Relaxed surfaces of RbTa8B2Te8 (Cm)

Miller indices refer to the conventional cell with roughly a = 23.7 Å, b = 4.7 Å, c = 10.6 Å, beta = 116.9°. A slab's termination, or an adsorbate's site, needn't be the most stable one. Unless it was free, the lattice is the bulk crystal's, which may come from another functional.

A (001) slab (4 B, 2 Rb, 16 Ta and 16 Te atoms), relaxed in r2SCAN with the first 13 atoms held:
38
Lattice="4.7297 0 0 2.3649 11.8817 0 0 0 33.1516" pbc="T T F"
Ta 2.365 1.638 13.275
Ta 4.73 10.474 13.497
Ta 4.73 0.177 14.005
Te 4.73 2.983 14.487
Rb 2.365 5.797 14.68
Te 2.365 9.368 14.845
Te 2.365 0.283 15.766
Te 4.73 6.872 17.386
Te 2.365 9.684 18.374
Te 2.365 4.155 18.724
Ta 2.365 6.966 19.205
Ta 4.73 8.551 19.658
Ta 4.73 5.48 19.878
Te 4.73 11.582 7.99
Te 4.73 2.53 8.924
Te 2.365 8.896 9.318
Ta 2.365 11.702 9.757
Ta 2.365 1.413 10.233
Ta 4.73 10.209 10.46
Te 2.365 3.914 11.551
Ta 4.73 2.13 11.736
B 1.259 -0.001 11.865
B 3.47 -0.001 11.865
Ta 2.365 9.761 12.018
Te 4.73 7.941 12.193
Te 4.73 11.053 20.934
Ta 2.365 9.267 21.176
B 3.633 7.142 21.299
B 5.827 7.142 21.299
Ta 2.365 5.03 21.462
Te 4.73 3.208 21.603
Ta 4.73 8.786 22.691
Ta 4.73 5.747 22.925
Ta 2.365 7.335 23.439
Rb 2.365 1.153 23.795
Te 2.365 10.166 23.905
Te 2.365 4.642 24.313
Te 4.73 7.453 25.187

A (20-1) slab (4 B, 2 Rb, 16 Ta and 16 Te atoms), relaxed in r2SCAN with the first 15 atoms held:
38
Lattice="4.7297 0 0 2.3649 11.8309 0 0 0 32.9753" pbc="T T F"
Te 4.73 5.473 12.57
Ta 4.73 11.14 12.896
Ta 4.73 8.166 13.512
Te 4.73 0.777 13.874
Ta 2.365 9.778 13.854
Te 2.365 7.203 15.064
Te 4.73 10.187 15.549
Te 2.365 1.361 17.426
Te 4.73 4.26 17.909
Rb 4.73 7.901 18.298
Ta 4.73 1.702 19.104
Te 2.365 10.707 19.073
Ta 2.365 3.346 19.465
Ta 2.365 0.385 20.095
Te 2.365 6.049 20.426
Te 4.73 8.533 7.937
Te 2.365 11.478 8.442
Rb 4.73 3.381 9.194
Te 2.365 6.064 9.58
Ta 2.365 8.895 9.632
Ta 4.73 10.516 9.972
Ta 4.73 7.567 10.615
Te 2.365 1.383 10.964
Ta 2.365 11.433 11.294
B 3.468 9.338 11.749
B 5.992 9.338 11.749
Ta 2.365 7.206 12.203
Ta 4.73 4.277 20.771
B 1.091 2.163 21.237
B 3.639 2.163 21.237
Ta 4.73 0.03 21.679
Te 4.73 10.143 22.042
Ta 2.365 3.972 22.38
Ta 2.365 0.998 23.011
Ta 4.73 2.617 23.346
Te 4.73 5.444 23.351
Te 4.73 0.037 24.503
Te 2.365 2.98 25.037

A (100) slab (2 B, 1 Rb, 8 Ta and 8 Te atoms), relaxed in r2SCAN with the first 11 atoms held:
19
Lattice="4.7297 0 0 0 10.5618 0 0 0 23.9143" pbc="T T F"
Ta 0 1.945 10.673
Te 0 6.916 10.833
Ta 2.365 8.572 11.268
B 1.283 0.116 11.79
B 3.447 0.116 11.79
Ta 2.365 2.203 12.318
Te 0 3.904 12.7
Ta 0 8.879 12.887
Ta 0 1.184 13.613
Te 2.365 7.296 13.788
Ta 2.365 10.148 13.912
Te 0 1.083 7.975
Te 2.365 8.667 8.448
Ta 2.365 0.648 9.684
Te 2.365 3.479 9.794
Ta 0 9.616 9.961
Te 2.365 2.177 15.182
Te 0 9.706 15.628
Rb 0 5.331 15.798

A (10-1) slab (6 B, 3 Rb, 24 Ta and 24 Te atoms), relaxed in r2SCAN with the first 34 atoms held:
57
Lattice="4.7297 0 0 0 21.2307 0 0 0 34.0018" pbc="T T F"
Te 0 3.78 12.727
Ta 0 19.348 12.766
Te 2.365 11.51 13.231
Ta 0 1.053 13.542
Te 0 8.552 13.595
Te 2.365 17.792 13.725
Ta 2.365 20.637 13.791
Ta 0 11.066 14.885
Te 0 13.889 14.957
Te 2.365 1.93 15.072
Ta 2.365 9.446 15.183
Te 0 20.246 15.49
Ta 2.365 12.377 15.941
Te 2.365 6.714 16.002
Ta 0 8.413 16.447
Rb 0 16.974 16.93
B 1.082 10.532 16.988
B 3.648 10.532 16.988
Ta 0 12.623 17.519
Ta 2.365 8.704 18.046
Te 2.365 14.367 18.008
Te 0 0.867 18.512
Ta 2.365 11.64 18.823
Te 2.365 19.139 18.876
Te 0 7.149 19.005
Ta 0 9.994 19.072
Ta 2.365 0.423 20.165
Te 2.365 3.246 20.238
Te 0 12.517 20.353
Ta 0 20.033 20.464
Te 2.365 9.603 20.771
Ta 0 1.734 21.222
Te 0 17.301 21.282
Ta 2.365 19 21.727
Te 0 0.935 7.939
Te 2.365 19.216 8.348
Ta 2.365 0.51 9.61
Te 2.365 3.349 9.704
Ta 0 20.1 9.884
Ta 0 1.804 10.642
Te 0 17.384 10.721
Ta 2.365 19.065 11.17
B 1.265 21.18 11.7
B 3.465 21.18 11.7
Rb 2.365 6.36 11.989
Ta 2.365 2.037 12.237
Rb 2.365 6.28 21.921
B 1.275 21.111 22.277
B 3.454 21.111 22.277
Ta 2.365 1.978 22.803
Te 0 3.742 23.276
Ta 0 19.28 23.345
Ta 0 0.998 24.107
Te 2.365 17.756 24.261
Ta 2.365 20.582 24.366
Te 2.365 1.877 25.633
Te 0 20.156 26.043

A (20-3) slab (8 B, 4 Rb, 32 Ta and 32 Te atoms), relaxed in r2SCAN with the first 51 atoms held:
76
Lattice="4.7297 0 0 2.3649 32.3088 0 0 0 33.625" pbc="T T F"
Ta 4.73 18.97 12.366
Ta 2.365 22.923 12.487
Rb 2.365 27.311 12.616
Ta 2.365 8.806 13.133
Ta 4.73 10.454 13.103
Te 2.365 17.279 13.058
Te 4.73 24.563 13.254
Te 2.365 5.977 13.494
Te 4.73 13.227 13.636
Ta 2.365 20.075 13.589
Ta 4.73 21.739 13.612
Ta 4.73 7.581 14.21
Ta 2.365 11.574 14.36
Te 4.73 29.13 14.89
Te 2.365 32.107 15.014
B 1.082 9.583 15.091
B 3.648 9.583 15.091
Te 4.73 19.411 15.201
Te 2.365 22.355 15.265
Ta 2.365 7.606 15.836
Ta 4.73 11.559 15.957
Rb 4.73 15.948 16.086
Te 4.73 5.915 16.528
Ta 2.365 29.751 16.603
Ta 4.73 31.399 16.573
Te 2.365 13.2 16.724
Te 2.365 26.922 16.964
Te 2.365 1.863 17.106
Ta 4.73 8.711 17.059
Ta 2.365 10.376 17.082
Ta 4.73 28.526 17.681
Ta 4.73 0.211 17.83
Te 2.365 17.766 18.36
Te 4.73 20.743 18.484
B 3.648 30.528 18.561
B 5.812 30.528 18.561
Te 2.365 8.048 18.671
Te 4.73 10.991 18.735
Ta 2.365 28.552 19.306
Ta 2.365 0.195 19.427
Rb 2.365 4.584 19.556
Ta 2.365 20.035 20.043
Te 4.73 26.86 19.998
Ta 4.73 18.388 20.073
Te 4.73 1.836 20.194
Te 4.73 15.559 20.434
Ta 4.73 29.656 20.529
Te 2.365 22.808 20.576
Ta 2.365 31.321 20.552
Ta 2.365 17.163 21.151
Ta 4.73 21.156 21.3
Te 2.365 19.552 7.985
Te 4.73 22.528 8.064
Ta 4.73 20.175 9.648
Ta 2.365 21.836 9.641
Te 4.73 17.36 10.033
Te 2.365 24.617 10.181
Ta 2.365 18.946 10.745
Ta 4.73 22.946 10.875
Te 4.73 8.176 11.448
Te 2.365 11.157 11.546
B 3.458 20.948 11.614
B 6.001 20.948 11.614
B 3.453 19.155 22.038
B 6.007 19.155 22.038
Te 2.365 28.997 22.161
Te 4.73 31.939 22.202
Rb 2.365 25.534 22.73
Ta 4.73 17.174 22.792
Ta 2.365 21.138 22.898
Te 2.365 15.522 23.448
Te 4.73 22.802 23.655
Ta 2.365 18.292 24.013
Ta 4.73 19.959 24.025
Te 4.73 17.598 25.597
Te 2.365 20.577 25.675

A (40-3) slab (8 B, 4 Rb, 32 Ta and 32 Te atoms), relaxed in r2SCAN with the first 48 atoms held:
76
Lattice="4.7297 0 0 2.3649 32.2529 0 0 0 34.0792" pbc="T T F"
Te 2.365 27.272 12.74
Ta 2.365 24.476 13.13
Ta 2.365 11.354 13.16
Ta 2.365 14.377 13.445
Ta 4.73 22.926 13.69
Ta 4.73 12.794 13.961
Ta 4.73 25.942 13.958
Rb 2.365 30.638 14.181
Te 4.73 9.977 14.361
Te 4.73 15.494 14.811
Te 4.73 3.699 14.902
Te 4.73 20.365 14.945
Ta 2.365 22.114 15.106
B 3.447 24.293 15.293
B 6.012 24.293 15.293
Ta 2.365 26.443 15.475
Te 2.365 0.84 15.746
Te 2.365 12.687 15.701
Te 4.73 28.243 15.671
Te 2.365 6.328 16.216
Ta 2.365 3.532 16.606
Ta 4.73 22.663 16.636
Ta 4.73 25.686 16.921
Ta 4.73 1.982 17.166
Ta 4.73 4.998 17.434
Ta 2.365 24.103 17.437
Rb 2.365 9.694 17.657
Te 2.365 21.286 17.837
Te 2.365 26.802 18.287
Te 2.365 15.007 18.378
Te 2.365 31.673 18.421
Ta 2.365 1.17 18.582
B 1.283 3.349 18.769
B 3.447 3.349 18.769
Ta 2.365 5.499 18.951
Te 4.73 7.299 19.147
Te 4.73 12.149 19.222
Te 4.73 23.996 19.177
Te 4.73 17.637 19.692
Ta 4.73 1.719 20.112
Ta 4.73 14.84 20.083
Ta 4.73 4.742 20.398
Ta 2.365 13.29 20.642
Ta 2.365 3.159 20.913
Ta 2.365 16.306 20.91
Rb 4.73 21.003 21.133
Te 2.365 0.341 21.313
Te 2.365 5.858 21.763
Te 2.365 13.351 7.938
Te 4.73 10.508 8.822
Te 4.73 16.023 9.287
Ta 4.73 13.204 9.657
Ta 2.365 11.629 10.193
Ta 2.365 14.649 10.463
Rb 4.73 19.351 11.068
Te 4.73 24.64 11.421
Te 2.365 9.086 11.461
Ta 4.73 10.817 11.632
B 1.103 12.989 11.809
B 3.627 12.989 11.809
Ta 4.73 15.136 11.998
Te 2.365 16.928 12.216
Te 2.365 21.784 12.26
Te 2.365 10.735 21.895
Ta 4.73 12.483 22.051
B 1.091 14.652 22.255
B 3.639 14.652 22.255
Ta 4.73 16.804 22.43
Te 4.73 3.01 22.64
Te 2.365 18.622 22.613
Ta 2.365 13.02 23.607
Ta 2.365 16.052 23.88
Ta 4.73 14.471 24.401
Te 4.73 11.666 24.755
Te 4.73 17.169 25.241
Te 2.365 14.321 26.127

A (100) slab (4 B, 2 Rb, 16 Ta and 16 Te atoms), relaxed in r2SCAN with the first 18 atoms held:
38
Lattice="9.4595 0 0 0 10.5618 0 0 0 26.5152" pbc="T T F"
Ta 0 5.86 12.297
Ta 4.73 5.86 12.297
Te 0 8.694 12.388
Te 4.73 8.694 12.388
Ta 2.365 4.284 12.552
Ta 7.095 4.284 12.552
Ta 2.365 7.169 13.274
Ta 7.095 7.169 13.274
Te 2.365 1.578 13.433
Te 7.095 1.578 13.433
Ta 0 3.234 13.868
Ta 4.73 3.234 13.868
B 1.082 5.34 14.391
B 3.648 5.34 14.391
B 5.812 5.34 14.391
B 8.377 5.34 14.391
Ta 0 7.427 14.919
Ta 4.73 7.427 14.919
Rb 0 5.28 8.225
Te 2.386 6.332 10.543
Te 7.074 6.333 10.544
Te -0.001 3.271 11.043
Te 4.73 3.319 11.037
Te 2.364 9.117 15.346
Te 7.095 9.125 15.299
Ta 2.364 3.535 15.484
Ta 7.095 3.532 15.485
Ta 2.366 6.409 16.214
Ta 7.094 6.404 16.216
Te 0.016 1.957 16.388
Te 4.714 1.956 16.388
Ta 0 4.806 16.507
Ta 4.73 4.805 16.506
Te 4.738 7.365 17.756
Te 9.452 7.365 17.756
Te 2.364 4.38 18.202
Te 7.095 4.36 18.215
Rb 7.093 0.013 18.495

A (40-1) slab (4 B, 2 Rb, 16 Ta and 16 Te atoms), relaxed in r2SCAN with the first 13 atoms held:
38
Lattice="4.7297 0 0 2.3649 19.0229 0 0 0 29.6482" pbc="T T F"
Rb 4.73 10.791 12.367
Ta 2.365 15.908 13.335
Ta 2.365 18.969 13.472
Te 4.73 7.441 13.844
Ta 4.73 17.401 13.978
Te 4.73 14.597 14.504
Te 2.365 1.145 14.738
Te 2.365 4.686 14.869
Te 2.365 10.246 15.134
Ta 2.365 7.423 15.648
Te 2.365 17.339 15.804
Ta 4.73 5.817 16.154
Ta 4.73 8.874 16.316
Te 2.365 17.677 7.975
Te 4.73 14.874 8.989
Te 2.365 1.384 9.227
Ta 4.73 17.615 9.738
Ta 2.365 16.037 10.275
Ta 4.73 0.089 10.409
Te 2.365 13.567 11.683
Ta 4.73 15.404 11.784
B 3.464 17.521 11.859
B 5.995 17.521 11.859
Ta 2.365 0.626 11.959
Te 4.73 2.395 12.061
Te 4.73 3.317 17.513
Ta 2.365 5.158 17.652
B 1.118 7.275 17.769
B 3.612 7.275 17.769
Ta 2.365 9.418 17.871
Te 4.73 11.171 17.974
Rb 2.365 0.562 18.139
Ta 4.73 5.639 19.193
Ta 4.73 8.702 19.363
Ta 2.365 7.137 19.892
Te 2.365 4.317 20.374
Te 2.365 9.864 20.672
Te 4.73 7.036 21.651

A (60-1) slab (6 B, 3 Rb, 24 Ta and 24 Te atoms), relaxed in r2SCAN with the first 32 atoms held:
57
Lattice="4.7297 0 0 2.3649 28.4054 0 0 0 31.5521" pbc="T T F"
Te 2.365 25.509 12.409
Te 2.365 13.146 12.577
Ta 4.73 2.726 13.088
Te 2.365 7.652 13.472
Ta 2.365 28.108 13.589
Ta 2.365 10.491 13.665
Rb 4.73 22.901 13.704
Ta 2.365 1.297 13.909
Ta 4.73 12.049 14.018
Te 2.365 4.161 14.078
Ta 4.73 9.025 14.494
Te 4.73 27.068 15.005
Te 4.73 14.643 15.162
Ta 2.365 12.898 15.413
Te 4.73 1.615 15.708
B 1.082 10.784 15.766
B 3.648 10.784 15.766
Te 4.73 19.93 15.844
Ta 2.365 8.705 16.111
Te 4.73 6.9 16.356
Te 2.365 22.942 16.524
Ta 4.73 12.522 17.035
Te 2.365 17.448 17.419
Ta 4.73 9.499 17.536
Ta 2.365 20.287 17.612
Rb 2.365 4.292 17.651
Ta 2.365 11.093 17.856
Te 2.365 13.957 18.025
Ta 4.73 21.845 17.965
Ta 4.73 18.822 18.441
Te 2.365 8.459 18.952
Te 4.73 24.44 19.109
Te 4.73 0.358 7.963
Te 2.365 3.287 8.642
Te 4.73 26.227 9.532
Ta 2.365 0.657 9.707
Ta 4.73 2.253 10.06
Ta 2.365 27.629 10.548
Te 4.73 4.842 11.215
Ta 2.365 3.089 11.468
B 1.095 0.986 11.806
B 3.635 0.986 11.806
Te 4.73 10.167 11.912
Ta 4.73 27.31 12.166
Ta 2.365 22.702 19.373
Te 4.73 11.427 19.679
B 3.612 20.585 19.717
B 5.847 20.585 19.717
Ta 2.365 18.491 20.042
Te 4.73 16.661 20.29
Ta 4.73 22.311 20.98
Rb 2.365 14.13 21.463
Ta 4.73 19.282 21.451
Ta 2.365 20.892 21.823
Te 2.365 23.722 22.021
Te 2.365 18.232 22.881
Te 4.73 21.159 23.566

A (201) slab (4 B, 2 Rb, 16 Ta and 16 Te atoms), relaxed in r2SCAN with the first 17 atoms held:
38
Lattice="4.7297 0 0 2.3649 19.1175 0 0 0 29.2298" pbc="T T F"
Ta 4.73 17.088 12.386
Ta 4.73 1.899 12.609
Te 2.365 15.461 13.014
Te 2.365 3.561 13.312
Ta 2.365 18.216 13.611
Ta 2.365 0.729 13.697
Te 2.365 9.013 13.815
Te 4.73 12.036 13.991
Te 4.73 17.439 15.195
Te 4.73 1.3 15.415
Ta 4.73 9.595 15.472
Ta 2.365 11.22 15.62
Te 4.73 6.767 15.856
Te 2.365 13.994 16.238
Ta 2.365 8.432 16.608
Ta 4.73 12.375 16.796
Rb 2.365 3.653 16.972
Te 2.365 17.757 7.973
Te 2.365 1.638 8.141
Ta 4.73 18.342 9.616
Ta 4.73 0.863 9.744
Te 4.73 15.489 10.015
Te 4.73 3.633 10.353
Ta 2.365 17.196 10.754
Ta 2.365 2.018 10.94
Rb 2.365 12.534 11.191
B 3.632 19.11 11.663
B 5.828 19.11 11.663
B 3.646 10.334 17.539
B 5.813 10.334 17.539
Ta 4.73 8.303 18.243
Ta 2.365 12.232 18.461
Te 2.365 6.651 18.875
Te 4.73 13.86 19.197
Ta 2.365 9.419 19.465
Ta 4.73 11.058 19.581
Te 4.73 8.65 21.054
Te 2.365 11.637 21.236

A (401) slab (6 B, 3 Rb, 24 Ta and 24 Te atoms), relaxed in r2SCAN with the first 32 atoms held:
57
Lattice="4.7297 0 0 2.3649 28.5111 0 0 0 31.6095" pbc="T T F"
Te 2.365 24.655 12.425
Te 4.73 21.102 12.677
Ta 4.73 1.664 13.172
Te 4.73 15.562 13.418
Ta 4.73 18.409 13.624
Ta 2.365 27.228 13.576
Rb 2.365 12.285 13.87
Ta 2.365 0.295 13.996
Ta 2.365 19.969 14.104
Te 2.365 3.146 14.201
Ta 2.365 17.037 14.497
Te 4.73 26.143 14.966
Te 2.365 22.556 15.279
Ta 4.73 20.857 15.492
Te 4.73 0.501 15.795
Te 2.365 8.378 15.815
B 3.648 18.707 15.791
B 5.812 18.707 15.791
Ta 4.73 16.574 16.078
Te 2.365 14.853 16.357
Te 4.73 11.3 16.61
Ta 2.365 20.373 17.104
Te 4.73 5.76 17.351
Ta 2.365 17.426 17.509
Ta 4.73 8.607 17.556
Rb 2.365 2.483 17.802
Ta 4.73 19.004 17.928
Ta 2.365 10.166 18.036
Te 4.73 21.854 18.133
Ta 2.365 7.235 18.429
Te 4.73 16.34 18.899
Te 2.365 12.753 19.211
Te 2.365 27.931 7.963
Te 2.365 2.319 8.746
Te 4.73 25.288 9.496
Ta 4.73 28.164 9.693
Rb 2.365 22.172 10.059
Ta 4.73 1.231 10.155
Ta 2.365 26.814 10.571
Te 4.73 3.821 11.315
Ta 2.365 2.119 11.563
Te 2.365 18.184 11.869
B 3.637 28.498 11.855
B 5.822 28.498 11.855
Ta 4.73 26.362 12.147
Ta 4.73 11.057 19.422
B 1.081 8.905 19.731
B 3.649 8.905 19.731
Te 2.365 19.233 19.694
Ta 4.73 6.772 20.002
Te 2.365 5.025 20.281
Ta 2.365 10.573 21.023
Ta 2.365 7.614 21.427
Ta 4.73 9.194 21.879
Te 4.73 12.014 22.077
Te 4.73 6.535 22.824
Te 2.365 9.42 23.616

A (110) slab (6 B, 3 Rb, 24 Ta and 24 Te atoms), relaxed in r2SCAN with the first 21 atoms held:
57
Lattice="10.5618 0 0 5.3378 10.8754 0 0 0 29.4268" pbc="T T F"
Te 2.038 2.776 12.244
B 5.34 10.124 12.567
Te 6.34 6.096 12.983
Ta 4.284 8.05 13.419
Ta 7.169 8.754 13.576
Te 12.14 8.91 13.61
Te 9.128 10.732 14.016
Ta 8.765 0.04 14.057
Ta 1.071 0.748 14.215
Te 9.598 2.702 14.65
Rb 5.247 3.044 14.726
B 5.34 9.566 15.071
Te 3.291 6.065 15.399
Ta 5.86 7.287 15.672
Te 8.694 7.376 15.691
Ta 13.796 8.82 16.013
Ta 7.427 9.846 16.242
Te 7.182 0.406 16.561
Ta 10.034 0.526 16.588
Te 2.038 1.747 16.86
B 5.34 9.095 17.183
Te 12.643 10.371 7.664
Te 6.319 7.405 8.246
Te 3.418 1.196 8.273
B 10.601 0.145 8.708
Ta 14.798 9.166 8.857
Ta 7.22 9.927 9.066
Ta 8.735 0.961 9.45
Ta 1.132 1.743 9.696
Rb 5.518 4.138 9.748
Te 9.602 3.595 9.902
B 5.345 10.594 10.542
Te 13.83 7.145 10.641
Te 8.754 8.495 10.988
Ta 5.883 8.332 11.087
Ta 13.839 9.83 11.463
Ta 7.416 10.868 11.707
Te 7.116 1.371 11.782
Ta 10.018 1.513 12.021
Te 6.345 5.001 17.839
Ta 4.318 7.082 17.967
Ta 7.125 7.816 18.144
Te 12.117 7.703 18.335
Ta 14.109 9.852 18.615
Ta 6.379 10.58 18.748
Te 9.15 9.783 18.891
Te 9.634 1.7 19.408
B 5.336 8.541 19.721
Rb 5.755 1.936 20.172
Ta 5.866 6.342 20.211
Ta 13.849 7.74 20.455
Ta 7.364 8.89 20.783
Ta 15.391 10.383 21.042
Te 3.794 5.347 21.648
Te 8.135 6.449 21.673
Te 12.865 9.82 21.921
Te 6.854 10.6 22.818

A (31-1) slab (6 B, 3 Rb, 24 Ta and 24 Te atoms), relaxed in r2SCAN with the first 25 atoms held:
57
Lattice="11.5724 0 0 -3.8011 11.4506 0 0 0 29.7114" pbc="T T F"
Te 6.827 0.454 13.05
Ta 1.018 7.24 12.989
B 3.383 7.772 13.067
Ta 4.882 9.737 13.07
Ta 3.416 5.381 13.395
Te -0.146 9.773 13.45
Te 7.364 8.474 13.758
Te -1.46 6.281 14.199
Te 6.002 5.031 14.502
Ta 2.457 9.45 14.577
Te 2.886 2.879 14.922
Ta 1.01 5.05 14.893
B 2.499 7.032 14.898
Ta 4.845 7.571 14.971
Rb -2.878 11.277 15.534
Ta 0.332 7.885 15.713
Te -0.862 2.995 15.954
Te 4.798 10.217 16.018
Ta 3.643 5.277 16.257
Ta -0.915 5.621 16.99
B 1.45 6.154 17.069
Ta 2.949 8.119 17.072
Te 1.093 10.286 17.051
Ta 1.482 3.763 17.396
Te -2.079 8.154 17.452
Te 3.297 6.526 7.638
Ta 2.982 8.846 9.078
Te 2.019 11.438 9.257
Ta 5.284 7.049 9.448
B 5.107 9.244 9.499
Te 0.475 7.939 10.097
Te 7.922 6.83 10.251
Ta 4.38 10.972 10.648
Te 4.823 4.569 10.807
Ta 2.889 6.681 10.94
Ta 6.685 9.163 11.029
B 4.322 8.562 11.093
Rb 3.007 1.358 11.354
Te 10.611 0.404 11.71
Ta 2.225 9.485 11.751
Te 1.08 4.587 11.929
Ta 5.526 6.896 12.312
Te 5.401 6.8 17.855
Ta 0.562 7.807 18.52
Ta -0.923 3.49 18.836
B 0.569 5.438 18.818
Ta 2.858 5.937 18.933
Te 0.794 1.261 18.992
Te 3.89 3.365 18.98
Ta -1.489 6.247 19.706
Rb 6.808 9.547 19.87
Te 2.836 8.421 20.237
Ta 1.38 3.709 20.25
Te 8.544 4.127 20.403
Ta 0.874 6.518 21.01
Te -0.937 8.644 21.039
Te 1.114 4.538 22.813

A (31-1) slab (10 B, 5 Rb, 40 Ta and 40 Te atoms), relaxed in r2SCAN with the first 26 atoms held:
95
Lattice="11.5724 0 0 -3.8011 11.4506 0 0 0 37.7149" pbc="T T F"
Ta 3.643 5.277 16.257
Ta -0.915 5.621 16.99
B 1.45 6.154 17.069
Ta 2.949 8.119 17.072
Te 1.093 10.286 17.051
Ta 1.482 3.763 17.396
Te -2.079 8.154 17.452
Te 5.431 6.855 17.76
Te 8.18 4.663 18.201
Te 4.069 3.412 18.504
Ta 0.524 7.832 18.579
Te 0.953 1.261 18.924
Ta -0.923 3.431 18.895
B 0.566 5.413 18.9
Ta 2.912 5.953 18.973
Rb 6.761 9.658 19.536
Ta -1.601 6.266 19.715
Te 8.777 1.377 19.955
Te 2.865 8.598 20.02
Ta 1.71 3.658 20.259
Ta 8.725 4.003 20.992
B -0.483 4.535 21.071
Ta 1.016 6.5 21.073
Te -0.84 8.667 21.053
Ta -0.451 2.144 21.398
Te 7.56 6.535 21.454
Te 3.273 6.559 7.722
Ta 2.987 8.911 9.13
Te 5.863 0.062 9.28
Ta 5.307 7.1 9.481
B 5.115 9.292 9.552
Te 0.478 7.993 10.137
Te 7.957 6.901 10.225
Ta 4.396 11.016 10.705
Te 4.835 4.61 10.817
Ta 2.897 6.716 10.93
Ta 6.698 9.195 11.075
B 4.327 8.604 11.153
Rb 2.997 1.392 11.357
Te 10.623 0.433 11.783
Ta 2.227 9.54 11.774
Te 1.09 4.62 11.925
Ta 5.547 6.923 12.322
Ta 1.033 7.258 12.997
B 3.424 7.84 12.99
Te 6.865 0.506 13.058
Ta 4.881 9.75 13.169
Ta 3.423 5.415 13.38
Te -0.165 9.804 13.464
Te 7.392 8.511 13.753
Te -1.458 6.26 14.19
Te 6.015 5.026 14.492
Ta 2.456 9.448 14.591
Te 2.888 2.886 14.892
Ta 1.01 5.056 14.89
B 2.475 7.017 14.942
Ta 4.833 7.574 14.982
Rb -2.88 11.314 15.526
Ta 0.329 7.88 15.709
Te -0.862 2.992 15.955
Te 4.799 10.235 16.066
Te 3.481 5.264 21.788
Te 6.193 3.022 22.206
Te 2.148 1.779 22.524
Ta -1.41 6.161 22.572
Ta 8.704 1.794 22.823
B 10.165 3.747 22.942
Ta 0.944 4.32 22.968
Te 6.756 11.036 22.972
Ta 8.015 4.64 23.66
Rb 4.811 7.944 23.82
Te 2.891 11.137 23.939
Te 0.888 6.972 24.081
Ta -0.228 2.025 24.224
B 9.25 2.965 24.792
Ta 6.907 2.38 24.918
Ta -0.926 4.86 25.056
Te 8.702 6.954 25.188
Ta 9.168 0.58 25.315
Te 5.42 4.737 25.708
Te 1.5 3.585 25.872
Ta 8.224 4.399 26.477
Ta 6.722 0.175 26.634
Te 0.171 0.094 26.656
Ta 10.493 2.675 26.842
B 8.118 1.989 27.05
Ta 6.042 2.859 27.597
Te 4.349 9.493 27.62
Te 4.356 0.748 27.79
Rb 2.143 6.575 27.757
Ta 9.453 0.401 28.105
Te -1.247 5.158 28.342
Ta 8.679 3.082 29.014
Te 6.336 3.958 30.045
Te 9.68 1.194 30.667

A (111) slab (6 B, 3 Rb, 24 Ta and 24 Te atoms), relaxed in r2SCAN with the first 23 atoms held:
57
Lattice="11.5724 0 0 3.9051 11.4681 0 0 0 29.7285" pbc="T T F"
Te 6.208 0.164 12.697
B 10.166 1.189 12.675
Ta 8 2.369 12.663
Ta 14.988 10.426 12.749
Ta 10.616 3.484 13.472
Te 5.588 3.775 13.72
Te 6.002 10.948 13.787
Ta 12.582 11.234 14.054
Rb 2.856 6.307 14.163
B 9.117 2.075 14.842
Te 1.526 3.06 14.847
Ta 8.191 4.331 14.752
Ta 11.311 0.881 14.873
Ta 6.753 1.639 15.157
Te 10.533 5.886 15.25
Te 14.459 9.7 15.589
Te 6.827 6.656 15.941
Te 10.71 10.503 16.247
Ta 10.58 3.26 16.346
Ta 9.15 0.591 16.745
Te 4.275 1.797 16.693
B 8.233 2.823 16.67
Ta 6.067 4.002 16.658
Te 11.569 2.067 7.092
Te 13.553 9.629 7.6
Ta 9.968 0.61 8.706
Te 7.681 1.954 9.38
Te 3.463 0.61 9.456
Ta 1.013 1.789 9.573
Rb 4.854 4.223 10.119
Ta 14.381 9.605 10.159
B 11.152 0.319 10.698
Ta 10.152 2.579 10.815
Te 4.994 8.13 10.918
Te 12.609 4.161 10.997
Ta 5.577 10.815 11.069
Ta 8.747 0.043 11.247
Te 8.811 4.962 11.789
Te 12.593 8.795 12.094
Ta 0.856 1.626 12.398
Ta 8.731 5.098 17.435
Te 11.759 1.099 17.807
Ta 6.759 1.406 17.996
Te 3.661 5.497 17.979
Rb 12.217 7.993 18.296
B 7.3 3.624 18.643
Ta 6.341 5.872 18.691
Ta 9.383 2.51 18.797
Te 11.171 4.682 18.941
Ta 4.921 3.272 19.08
Te 8.47 7.487 19.44
Te 12.47 11.405 19.676
B 6.494 4.31 20.23
Ta 8.63 4.842 20.271
Te 4.843 0.916 20.506
Ta 7.22 2.281 20.681
Te 9.464 2.968 22.096
